Relaxed structures: amorphous SiO2/HfO2 with an oxide layer of 75% Yb and 25% Nb

Each slab has the added oxide between SiO2 below and HfO2 above. Learned potentials melted, quenched and relaxed it. DFT then relaxed only its middle, for up to 12 steps.

A slab (Hf24Nb2O110Si24Yb6), relaxed in r2SCAN:
166
Lattice="10.5 0 0 0 10.5 0 0 0 29" pbc="T T F"
O 0.204 5.249 5.042
O 2.096 7.242 5.175
O 9.776 2.42 5.296
O 7.091 1.838 5.442
O 10 7.893 5.397
O 7.37 8.236 5.38
O 4.869 7.239 5.511
O 8.949 10.359 5.506
Si 0.604 6.722 5.662
Si 8.625 1.405 5.928
Si 10.411 3.842 5.878
O 4.255 3.054 6.047
Si 3.409 7.758 6.02
Si 8.78 8.806 5.979
O 3.461 9.398 6.044
Si 6.324 7.329 6.232
Si 5.748 2.313 6.33
O 7.015 5.874 6.422
O 1.421 3.504 6.461
O 9.135 4.276 6.791
O 5.224 0.851 6.851
O 2.651 1.291 7.038
Si 2.862 2.906 6.968
Si 3.783 0.12 7.075
O 6.499 3.457 7.201
Si 7.624 4.631 7.246
O 0.657 6.54 7.279
O 3.221 7.095 7.498
O 8.755 1.414 7.571
O 8.639 8.682 7.627
O 6.136 8.044 7.696
Si 1.826 6.92 8.321
O 3.176 3.6 8.427
O 3.758 9.966 8.536
Si 7.291 8.768 8.586
O 7.843 4.937 8.809
O 7.026 10.352 8.834
Si 8.07 1.13 9.001
O 1.744 8.32 9.189
O 1.829 5.633 9.356
O 7.133 2.349 9.494
O 1.405 0.428 9.627
Si 2.148 4.054 9.599
Si 2.528 9.722 9.624
O 0.862 3.033 9.664
O 7.735 8.009 9.934
O 9.377 1.063 9.972
Si 7.218 3.911 9.956
Si 0.413 1.552 10.249
O 5.712 4.299 10.493
O 3.047 3.806 10.925
O 8.288 3.928 11.147
O 3.222 9.813 11.071
Si 8.072 7.886 11.515
Si 4.531 3.948 11.556
O 0.51 1.698 11.867
O 8.011 6.361 11.994
O 9.594 8.416 11.986
O 6.942 8.747 12.278
O 4.859 2.554 12.384
Yb 4.088 0.423 12.537
Si 8.317 4.846 12.489
O 4.341 5.197 12.623
O 9.789 4.645 13.096
Si 0.862 1.456 13.412
O 2.481 1.278 13.541
O 7.193 4.345 13.5
Nb 10.385 8.521 13.744
O 1.907 8.537 13.824
O 4.5 9.253 13.887
O 0.091 0.143 13.979
Si 3.651 5.313 14.08
O 6.718 0.765 14.221
O 2.154 4.737 14.198
Hf 6.774 9.347 14.15
Yb 6.036 2.903 14.286
O 10.312 6.793 14.401
O 0.539 2.606 14.546
O 8.707 9.021 14.604
Si 3.3 8.444 14.674
Hf 0.171 4.769 14.793
O 3.807 6.813 14.784
O 4.478 4.335 15.103
Yb 2.808 2.553 15.396
O 4.658 1.607 15.606
O 6.239 9.235 16.042
Yb 10.068 0.362 16.113
O 9.21 4.359 16.1
O 0.389 8.852 16.215
O 3.145 8.878 16.243
O 7.07 2.687 16.254
O 6.811 5.828 16.261
Hf 6.29 0.789 16.48
O 1.733 1.037 16.6
O 0.775 6.012 16.636
Yb 4.79 5.882 16.882
O 8.225 0.169 17.047
Si 0.113 7.461 17.017
O 2.175 3.704 17.055
Nb 7.596 4.381 17.065
O 9.159 7.383 17.763
Hf 2.131 9.634 17.78
Yb 7.254 8.744 17.898
O 5.461 4.171 17.959
O 5.669 7.356 18.201
O 5.807 0.096 18.264
O 0.288 0.285 18.305
Hf 1.548 2.143 18.431
O 0.102 3.613 18.387
Hf 1.581 5.144 18.413
O 1.043 7.762 18.38
O 3.373 6.046 18.625
O 2.996 0.808 18.832
O 8.114 4.693 18.893
O 3.363 8.94 19.243
O 2.652 3.617 19.487
O 8.38 1.907 19.737
Hf 4.626 3.87 19.736
O 8.508 9.058 19.684
Hf 4.624 0.171 19.816
Hf 4.544 7.362 19.791
Hf 9.95 7.612 19.819
Hf 9.528 0.317 19.894
Hf 9.375 3.566 19.917
O 0.304 5.654 20.121
O 0.427 1.978 20.332
O 5.333 2.075 20.295
O 5.455 5.574 20.412
O 5.668 9.003 20.402
O 0.449 9.16 20.423
O 4.42 0.316 21.976
O 9.672 0.318 21.975
O 4.42 3.817 21.977
O 9.671 3.816 21.972
O 4.421 7.316 21.974
O 9.67 7.322 21.974
O 1.699 0.321 22.169
O 6.949 0.314 22.174
O 1.699 3.82 22.171
O 6.947 3.813 22.171
O 1.698 7.322 22.166
O 6.948 7.318 22.172
Hf 0.585 2.07 22.457
Hf 5.833 2.063 22.46
Hf 0.585 5.571 22.454
Hf 5.834 5.565 22.459
Hf 0.582 9.071 22.455
Hf 5.834 9.066 22.46
Hf 3.168 0.318 23.561
Hf 8.422 0.315 23.562
Hf 3.171 3.818 23.562
Hf 8.421 3.815 23.558
Hf 3.168 7.319 23.557
Hf 8.421 7.318 23.56
O 4.465 2.066 23.934
O 9.716 2.069 23.93
O 4.467 5.57 23.933
O 9.717 5.57 23.927
O 4.459 9.066 23.928
O 9.712 9.071 23.93
O 2.023 2.07 23.986
O 7.274 2.067 23.988
O 2.025 5.571 23.981
O 7.276 5.565 23.983
O 2.018 9.07 23.985
O 7.27 9.067 23.993

A slab (Hf24Nb2O110Si24Yb6), relaxed in r2SCAN:
166
Lattice="10.5 0 0 0 10.5 0 0 0 29" pbc="T T F"
O 7.592 0.254 5.279
O 5.003 0.852 5.27
O 8.409 8.034 5.284
O 10.147 10.115 5.505
O 2.281 0.068 5.556
O 4.732 4.597 5.719
O 7.334 5.437 5.657
O 6.743 2.852 5.825
Si 8.635 9.6 5.807
Si 6.46 1.243 5.94
O 3.147 2.494 6.023
O 2.041 4.934 5.993
Si 3.574 0.929 6.068
O 9.927 5.965 6.09
Si 8.407 6.592 6.115
Si 6.264 4.363 6.275
Si 3.355 4.049 6.408
Si 0.918 10.482 6.454
Si 0.693 5.272 6.861
O 0.814 1.424 7.176
O 8.428 9.501 7.416
O 3.861 0.274 7.544
O 6.341 0.931 7.532
O 0.218 3.897 7.525
O 7.872 6.981 7.607
O 5.873 8.886 7.723
O 0.94 9.397 7.658
O 6.105 4.55 7.906
O 3.555 4.084 8.033
O 1.153 6.205 8.088
Si 7.405 8.448 8.112
Si 5.293 10.36 8.184
Si 0.314 2.493 8.266
O 9.287 2.164 8.66
Si 4.897 4.13 8.947
Si 1.137 9.411 9.288
O 5.239 2.655 9.533
O 1.233 2.453 9.615
Si 0.87 6.442 9.65
O 7.546 8.673 9.702
O 2.629 9.675 9.745
O 5.258 0.077 9.82
O 0.562 8.003 9.848
O 0.271 0.066 10.075
Si 8.66 2.374 10.144
O 10.024 5.656 10.129
O 4.663 4.997 10.244
O 7.451 1.355 10.29
O 8.116 3.882 10.438
Si 5.856 1.51 10.463
O 2.139 5.892 10.47
O 4.338 7.492 10.588
Si 0.722 1.442 10.806
Si 8.687 5.301 10.94
Si 3.693 6.085 10.925
O 7.492 6.393 10.902
Si 7.61 8.012 11.151
O 9.796 2.105 11.312
Yb 3.825 9.31 11.316
O 1.82 1.332 11.989
O 5.546 1.57 12.016
O 8.904 8.258 12.047
O 6.342 8.616 12.1
O 9.109 5.222 12.549
O 3.697 5.771 12.552
O 2.479 8.123 12.612
O 3.749 0.057 13.281
Si 3.309 7.069 13.446
Si 2.283 0.753 13.455
Si 6.157 8.295 13.686
Yb 9.319 7.233 13.755
O 0.38 3.123 13.944
Yb 5.41 1.117 14.007
O 4.687 7.781 13.979
O 1.179 10.225 13.966
Nb 9.182 3.883 14.07
O 7.453 2.983 14.255
O 7.303 7.363 14.33
O 2.592 1.884 14.638
O 6.408 9.653 14.655
O 2.587 6.586 14.835
O 9.36 5.502 15.094
O 9.195 8.721 15.371
Yb 0.623 9.498 15.743
Hf 1.17 2.73 15.768
O 9.369 3.186 15.955
O 5.718 1.564 16.093
O 5.395 4.259 16.136
Nb 7.369 8.656 16.25
O 0.33 1.02 16.314
Hf 7.024 3.058 16.263
O 1.355 4.742 16.279
Si 1.946 6.254 16.251
O 0.828 7.397 16.561
O 6.047 7.385 16.583
Yb 9.649 4.858 17.266
O 3.088 6.309 17.504
O 3.045 2.681 17.582
O 6.12 9.651 17.573
O 8.067 1.805 17.691
Hf 4.415 4.389 17.747
O 8.486 6.797 17.65
O 7.601 4.338 17.802
O 8.612 9.496 17.786
O 3.499 9.56 17.886
Yb 4.771 0.969 17.974
O 0.593 9.653 17.967
Hf 9.962 1.026 18.159
O 0.351 2.928 18.193
Hf 4.848 7.956 18.156
Hf 10.067 7.898 18.414
O 5.538 3.028 18.626
O 0.373 5.925 18.71
O 5.435 5.873 18.714
Hf 7.369 6.14 19.275
Hf 2.047 2.582 19.362
Hf 7.372 2.666 19.382
Hf 2.126 9.744 19.397
Hf 7.338 9.776 19.424
Hf 2.12 6.331 19.506
O 6.27 8.041 19.531
O 0.911 0.914 19.609
O 6.194 0.853 19.592
O 3.013 4.454 19.719
O 3.376 1.004 19.807
O 3.509 7.868 19.83
O 1.035 8.052 19.8
O 8.741 0.924 19.907
O 8.741 7.918 19.939
O 8.412 4.468 19.995
O 2.232 2.699 21.525
O 7.481 2.703 21.536
O 2.23 6.203 21.529
O 7.477 6.205 21.542
O 2.228 9.694 21.525
O 7.475 9.698 21.538
O 4.761 2.698 21.726
O 10.008 2.7 21.73
O 4.76 6.199 21.723
O 10.006 6.2 21.73
O 4.757 9.696 21.731
O 10.004 9.696 21.734
Hf 3.648 0.947 22.008
Hf 8.896 0.948 22.02
Hf 3.646 4.448 22.008
Hf 8.894 4.449 22.023
Hf 3.643 7.947 22.011
Hf 8.89 7.948 22.024
Hf 0.986 2.696 23.113
Hf 6.231 2.697 23.12
Hf 0.981 6.197 23.116
Hf 6.225 6.197 23.123
Hf 0.984 9.694 23.115
Hf 6.229 9.696 23.123
O 2.279 0.945 23.479
O 5.084 0.949 23.542
O 7.526 0.95 23.491
O 10.339 0.948 23.543
O 2.279 4.444 23.482
O 7.525 4.445 23.497
O 5.082 4.45 23.54
O 10.338 4.45 23.544
O 2.279 7.95 23.489
O 5.082 7.944 23.542
O 10.337 7.945 23.547
O 7.525 7.952 23.503

A slab (Hf24Nb2O110Si24Yb6), relaxed in r2SCAN:
166
Lattice="10.5 0 0 0 10.5 0 0 0 29" pbc="T T F"
O 1.678 7.81 5.019
O 2.26 10.498 5.251
O 1.025 2.388 5.461
O 1.518 5.007 5.516
O 9.948 6.637 5.484
O 4.038 8.484 5.671
O 7.526 5.428 5.79
Si 1.042 6.544 5.8
Si 2.509 8.99 5.777
Si 2.102 1.363 6.127
O 3.497 2.172 6.116
O 5.747 3.474 6.191
Si 0.705 3.779 6.236
O 9.637 4.157 6.209
O 5.216 6.1 6.151
O 5.687 0.768 6.276
Si 9.001 5.64 6.338
Si 6.244 4.941 6.637
Si 4.978 2.168 6.731
Si 4.938 7.596 6.679
O 6.199 8.6 6.951
O 2.074 9.091 7.329
O 1.365 6.654 7.399
Si 6.011 10.142 7.418
O 1.629 1.094 7.675
O 0.963 3.523 7.838
O 8.922 6.267 7.83
O 4.189 7.248 8.047
O 7.383 0.137 8.085
O 9.574 1.588 8.135
O 6.573 4.87 8.244
Si 1.471 7.997 8.325
O 4.911 2.234 8.374
O 4.709 10.22 8.443
Si 0.591 2.062 8.478
O 7.267 2.452 8.76
O 10.448 8.305 8.752
Si 8.236 1.189 8.954
Si 9.416 7.136 9.087
Si 4.566 0.997 9.411
Si 7.047 3.873 9.395
Si 3.788 7.165 9.605
O 2.265 7.689 9.668
O 8.181 7.748 9.949
O 8.537 4.115 9.98
O 10.266 6.102 10.037
O 0.963 2.109 10.088
O 3.945 5.631 10.051
O 3.162 0.857 10.172
O 8.535 0.98 10.527
O 5.683 0.982 10.603
O 5.961 4.012 10.615
O 4.572 8.111 10.612
O 3.279 3.3 10.841
Si 9.459 5.035 10.904
Si 2.331 1.98 11.009
Si 4.375 4.443 11.024
Si 8.031 7.566 11.573
O 8.302 5.893 11.711
O 10.36 4.192 11.908
Si 8.441 1.314 12.121
O 6.528 7.781 12.066
Si 5.625 0.612 12.178
Si 4.963 8.206 12.186
O 4.724 4.852 12.541
O 9.092 8.261 12.495
O 4.811 9.791 12.542
O 2.287 1.646 12.611
O 7.167 0.397 12.73
O 7.867 2.754 12.664
O 9.812 0.913 12.829
Yb 6.843 4.653 12.797
O 5.039 1.816 13.088
O 2.014 5.2 13.086
Si 0.59 4.578 13.309
O 4.151 7.406 13.276
O 7.377 6.309 14.131
O 10.159 5.58 14.216
Yb 3.658 5.652 14.264
Nb 3.338 1.785 14.407
O 0.483 3.26 14.357
Yb 9.262 7.537 14.456
Hf 10.381 0.691 14.688
Yb 6.745 1.946 14.685
O 6.3 3.97 14.731
O 3.338 3.497 14.817
O 10.239 9.342 14.946
O 1.828 1.054 15.548
O 8.672 1.326 15.497
O 4.851 1.255 15.556
Hf 6.951 5.517 15.835
Nb 10.467 4.275 15.988
O 8.637 4.286 16.101
O 1.416 5.634 16.153
O 5.052 6.22 16.157
O 8.428 6.985 16.442
O 0.217 2.717 17.197
O 6.753 2.78 17.514
O 6.87 0.05 17.726
Yb 8.53 1.417 17.656
O 3.229 2.498 17.737
O 10.38 0.141 17.799
Hf 1.702 1.221 17.785
Yb 5.075 1.377 17.775
O 3.297 10.416 17.777
O 3.325 5.075 17.971
O 10.285 5.12 17.982
O 6.854 5.59 18.031
Hf 1.613 6.211 18.062
Hf 4.844 6.402 18.151
Hf 8.805 6.556 18.317
O 3.033 7.574 18.403
O 0.188 7.633 18.495
O 5.378 8.175 18.947
O 8.637 2.797 19.328
Hf 6.829 3.873 19.272
O 8.373 8.2 19.272
Hf 3.502 9.284 19.333
Hf 10.207 9.403 19.339
Hf 3.334 3.674 19.393
Hf 6.836 9.5 19.37
O 1.476 2.511 19.514
O 5.127 2.766 19.526
Hf 10.366 3.728 19.476
O 5.066 0.046 19.849
O 1.609 10.186 19.765
O 8.598 0.112 19.855
O 1.551 5.167 19.852
O 5.064 5.265 19.854
O 8.602 5.253 19.909
O 3.328 4.059 21.499
O 6.831 4.06 21.5
O 10.331 4.061 21.502
O 3.33 9.31 21.488
O 6.827 9.312 21.489
O 10.331 9.315 21.487
O 3.329 1.336 21.683
O 6.83 1.336 21.686
O 10.329 1.341 21.684
O 3.33 6.583 21.694
O 6.831 6.584 21.692
O 10.33 6.586 21.682
Hf 1.579 0.221 21.97
Hf 5.078 0.22 21.968
Hf 8.58 0.223 21.969
Hf 1.579 5.469 21.983
Hf 5.08 5.47 21.984
Hf 8.581 5.469 21.984
Hf 3.33 2.802 23.078
Hf 6.83 2.802 23.081
Hf 10.33 2.803 23.082
Hf 3.33 8.058 23.075
Hf 6.831 8.059 23.075
Hf 10.331 8.057 23.069
O 1.578 9.348 23.441
O 5.078 9.349 23.442
O 8.576 9.348 23.438
O 1.579 1.653 23.501
O 5.078 1.653 23.499
O 8.579 1.653 23.503
O 1.581 4.095 23.455
O 5.078 4.095 23.453
O 8.579 4.095 23.457
O 1.575 6.908 23.504
O 5.08 6.908 23.507
O 8.584 6.909 23.504

A slab (Hf24Nb2O110Si24Yb6), relaxed in r2SCAN:
166
Lattice="10.5 0 0 0 10.5 0 0 0 29" pbc="T T F"
O 0.426 2.668 5.034
O 5.72 2.302 5.099
O 3.056 2.138 5.156
O 8.345 2.953 5.186
O 6.562 4.777 5.664
Si 6.883 3.196 5.794
Si 4.426 1.811 5.947
Si 9.728 3.36 5.894
Si 1.737 2.535 5.989
O 10.031 4.957 6.019
O 4.343 6.039 5.989
O 3.531 8.483 6.067
O 1.696 6.511 6.168
O 4.562 0.267 6.323
Si 3.181 6.99 6.569
Si 5.746 5.693 6.713
O 1.871 3.975 6.758
Si 0.891 5.282 6.859
O 1.403 1.349 7.066
O 6.633 6.939 7.201
Si 4.098 9.515 7.19
O 4.299 2.592 7.37
O 6.863 2.815 7.389
O 9.836 2.84 7.449
O 9.449 0.381 7.923
Si 0.095 1.511 8.021
O 5.412 4.876 8.075
O 5.341 8.984 8.079
Si 5.512 3.273 8.189
O 3.284 7.019 8.203
O 7.892 8.933 8.251
O 2.936 9.624 8.341
O 0.522 5.616 8.398
Si 6.588 8.017 8.405
O 0.454 8.568 8.411
Si 9.442 9.4 8.656
Si 2.119 8.319 8.796
O 0.695 1.569 9.503
O 5.365 3.026 9.749
O 6.403 7.207 9.762
Si 0.16 5.343 9.995
O 9.482 9.624 10.256
O 0.738 3.922 10.434
O 2.355 8.295 10.364
Yb 5.525 5.486 10.533
O 9.1 5.524 10.469
Si 1.292 2.441 10.729
O 2.917 2.454 10.796
O 0.808 6.427 10.984
Si 4.524 2.469 11.101
O 3.636 5.876 11.223
O 5.04 0.983 11.388
Si 1.638 7.627 11.618
Si 9.607 9.135 11.777
Si 8.506 6.168 11.884
O 8.686 7.81 11.928
O 0.645 1.766 12.043
O 7.02 5.563 12.046
O 5.064 3.597 12.085
O 0.652 8.79 12.216
O 3.938 9.221 12.377
Si 4.993 10.404 12.627
Si 3.433 5.891 12.812
O 9.31 10.405 12.771
O 2.39 7.211 13.011
O 6.507 10.005 13.018
Si 10.286 1.161 13.278
O 9.25 5.668 13.265
O 2.465 4.667 13.369
O 4.742 5.965 13.701
O 4.246 0.585 13.943
Yb 6.051 4.338 13.858
Yb 2.697 9.491 14.03
O 9.534 2.283 14.121
O 0.981 0.491 14.255
Hf 7.474 9.606 14.694
O 4.375 3.413 14.831
Si 2.879 3.979 14.781
O 7.859 7.724 14.963
O 6.848 2.366 15.149
O 1.879 2.768 15.11
Nb 8.871 6.113 15.105
O 0.048 7.59 15.075
O 8.933 0.099 15.53
O 7.349 5.058 15.471
Si 1.441 1.332 15.643
O 2.831 8.09 15.616
Yb 4.96 1.526 15.741
O 2.698 5.126 15.938
Nb 1.532 6.817 15.857
Hf 8.607 2.065 15.95
O 10.34 5.165 15.988
O 6.173 10.148 16.001
O 2.72 0.421 16.101
O 0.295 1.439 16.747
O 8.542 3.465 17.584
O 8.454 6.173 17.588
O 8.016 1.018 17.669
O 4.665 3.456 17.66
O 4.748 6.049 17.739
O 1.33 6.394 17.707
O 4.793 0.84 17.815
Yb 6.588 4.944 17.775
O 8.129 8.878 17.813
O 1.299 9.065 17.762
Yb 9.859 10.138 17.813
O 4.759 8.82 17.914
O 1.31 3.802 17.976
Hf 3.119 10 18.019
Hf 3.139 4.888 18.125
Hf 10.049 4.947 18.083
Hf 6.479 10.087 18.143
O 2.708 1.143 19.11
O 10.04 1.183 19.329
Hf 4.8 2.288 19.297
Hf 8.226 2.264 19.314
Hf 4.833 7.381 19.314
Hf 8.296 7.491 19.264
Hf 1.153 2.373 19.369
O 6.609 6.361 19.414
Hf 1.241 7.688 19.363
O 2.989 6.374 19.534
O 10.096 6.386 19.514
O 6.508 1.083 19.614
O 6.538 3.609 19.607
O 10.02 8.897 19.731
O 3.13 3.628 19.789
O 9.924 3.691 19.78
O 2.971 8.934 19.778
O 6.507 8.851 19.8
O 1.264 2.5 21.421
O 4.766 2.5 21.418
O 8.274 2.498 21.421
O 8.269 7.747 21.413
O 1.264 7.751 21.41
O 4.765 7.752 21.411
O 1.262 5.025 21.613
O 4.764 5.024 21.614
O 8.267 5.024 21.613
O 1.264 10.278 21.605
O 4.768 10.278 21.607
O 8.267 10.275 21.602
Hf 3.012 3.911 21.904
Hf 6.515 3.913 21.905
Hf 10.014 3.907 21.908
Hf 3.014 9.164 21.891
Hf 6.516 9.161 21.895
Hf 10.015 9.158 21.891
Hf 1.264 1.243 23
Hf 4.767 1.247 23
Hf 8.268 1.24 23
Hf 1.263 6.499 22.997
Hf 4.762 6.5 22.997
Hf 8.265 6.497 23
O 3.015 0.097 23.419
O 6.519 0.096 23.423
O 10.013 0.091 23.421
O 3.017 2.538 23.375
O 6.514 2.538 23.375
O 10.016 2.535 23.383
O 10.012 5.348 23.43
O 3.012 5.35 23.427
O 6.514 5.352 23.427
O 3.011 7.791 23.363
O 6.511 7.793 23.369
O 10.015 7.79 23.369

A slab (Hf24Nb2O110Si24Yb6), relaxed in r2SCAN:
166
Lattice="10.5 0 0 0 10.5 0 0 0 30" pbc="T T F"
O 8.34 2.939 5.477
O 9.342 5.638 5.717
O 2.795 9.296 5.908
O 0.24 7.899 6.041
O 4.373 0.968 6.065
O 0.444 3.66 6.075
Si 9.357 4.074 6.163
O 2.63 5.498 6.182
O 7.881 7.636 6.438
O 5.598 9.187 6.488
O 5.832 3.13 6.606
Si 9.432 7.019 6.584
Si 4.148 9.952 6.613
O 2.979 3.093 6.682
Si 1.805 4.212 6.807
O 5.072 6.774 6.775
Si 1.552 8.604 6.78
Si 4.413 2.364 6.914
Si 7.42 2.819 6.886
Si 6.339 7.835 7.052
Si 3.541 6.37 7.23
O 8.438 3.956 7.561
O 2.469 7.542 7.645
O 0.802 9.751 7.644
O 7.462 1.465 7.819
O 9.897 6.681 8.125
O 3.784 10.035 8.205
O 1.189 4.68 8.264
O 4.423 2.023 8.502
O 3.766 5.393 8.505
O 6.7 7.83 8.629
Si 0.62 0.262 8.883
O 9.77 1.144 8.87
O 1.883 1.278 8.884
Si 3.447 0.871 9.067
Si 0.252 5.694 9.125
Si 8.202 1.289 9.273
O 7.864 2.655 10.055
Si 4.191 5.531 10.066
O 5.767 5.857 10.128
O 1.084 6.629 10.13
Si 6.587 7.254 10.135
O 9.738 4.978 10.188
O 0.697 9.887 10.213
O 7.944 0.062 10.338
O 3.775 0.59 10.606
O 3.494 6.827 10.793
O 7.991 6.831 10.807
O 3.897 4.146 10.854
O 5.809 8.403 10.983
Si 8.896 5.621 11.44
Si 1.972 6.933 11.421
Si 7.508 2.842 11.615
O 5.933 2.761 11.822
Si 0.815 9.771 11.807
Si 8.3 0.051 11.963
O 8.048 4.298 12.091
O 1.501 8.34 12.05
Si 3.464 0.69 12.185
Si 4.539 3.484 12.22
O 9.791 9.996 12.348
O 8.252 1.625 12.408
O 1.896 0.311 12.454
Si 5.713 8.964 12.495
O 3.635 2.212 12.71
O 2.136 6.003 12.722
O 7.157 9.705 12.739
O 9.554 6.082 12.803
O 4.541 10.117 12.835
O 4.76 4.651 13.3
O 5.317 7.794 13.54
Hf 3.692 6.274 13.854
Yb 8.855 4.76 14.368
O 7.637 3.081 15.094
O 0.161 4.504 15.195
O 3.344 7.699 15.206
O 2.833 5.226 15.334
Yb 4.827 9.179 15.558
O 2.013 2.774 15.81
Si 1.575 4.322 15.896
O 6.947 9.182 15.948
O 7.784 5.428 16.128
O 3.557 0.152 16.337
Nb 6.872 3.624 16.718
Hf 1.985 1.159 16.834
Yb 2.96 6.708 17.027
Yb 7.339 7.3 17.011
O 5.285 4.548 17.081
Yb 8.207 10.41 17.088
O 9.122 8.442 17.209
O 0.082 0.69 17.255
O 6.576 1.611 17.334
O 5.014 7.871 17.284
O 1.521 4.946 17.42
O 1.275 8.009 17.395
O 7.358 3.782 18.619
Nb 10.463 8.247 18.647
O 2.121 1.848 18.677
O 6.689 9.723 18.777
O 9.172 6.549 18.858
Hf 5.49 1.06 18.965
O 6.547 6.546 18.96
O 4.57 2.885 19.14
Yb 0.099 4.887 19.075
O 3.946 6.312 19.061
O 4.15 9.981 19.091
O 9.235 10.084 19.067
O 9.766 2.866 19.172
Hf 5.453 4.745 19.286
Hf 5.215 8.195 19.304
Hf 0.177 1.067 19.421
O 1.171 9.63 19.572
O 1.083 6.855 19.735
O 6.905 1.343 20.311
O 1.71 4.403 20.364
Hf 2.922 2.791 20.467
Hf 8.18 3.057 20.48
Hf 7.97 6.497 20.538
Hf 2.685 6.186 20.622
Hf 7.92 9.89 20.567
Hf 2.802 10.099 20.606
O 6.802 4.703 20.791
O 6.662 8.219 20.811
O 3.75 8.165 20.919
O 9.244 8.225 20.943
O 4.162 1.145 21.005
O 9.304 1.169 21.045
O 1.579 1.27 20.956
O 4.129 4.644 21.005
O 9.325 4.787 20.971
O 8.165 2.942 22.643
O 8.166 6.442 22.643
O 8.165 9.943 22.644
O 2.914 2.942 22.653
O 2.915 6.441 22.654
O 2.914 9.944 22.654
O 0.192 2.939 22.843
O 5.439 2.938 22.848
O 0.193 6.439 22.841
O 5.44 6.437 22.846
O 0.191 9.938 22.845
O 5.439 9.938 22.848
Hf 4.326 1.188 23.14
Hf 9.579 1.188 23.128
Hf 4.326 4.687 23.14
Hf 9.579 4.689 23.128
Hf 4.328 8.188 23.139
Hf 9.579 8.188 23.128
Hf 1.661 2.937 24.236
Hf 6.916 2.937 24.23
Hf 1.661 6.437 24.235
Hf 6.915 6.437 24.229
Hf 1.662 9.937 24.236
Hf 6.916 9.937 24.23
O 2.956 1.191 24.613
O 8.209 1.19 24.6
O 2.956 4.688 24.611
O 8.208 4.69 24.598
O 2.956 8.19 24.61
O 8.208 8.189 24.598
O 0.515 1.188 24.656
O 5.769 1.187 24.661
O 0.514 4.689 24.657
O 5.768 4.688 24.661
O 0.514 8.187 24.658
O 5.768 8.187 24.661
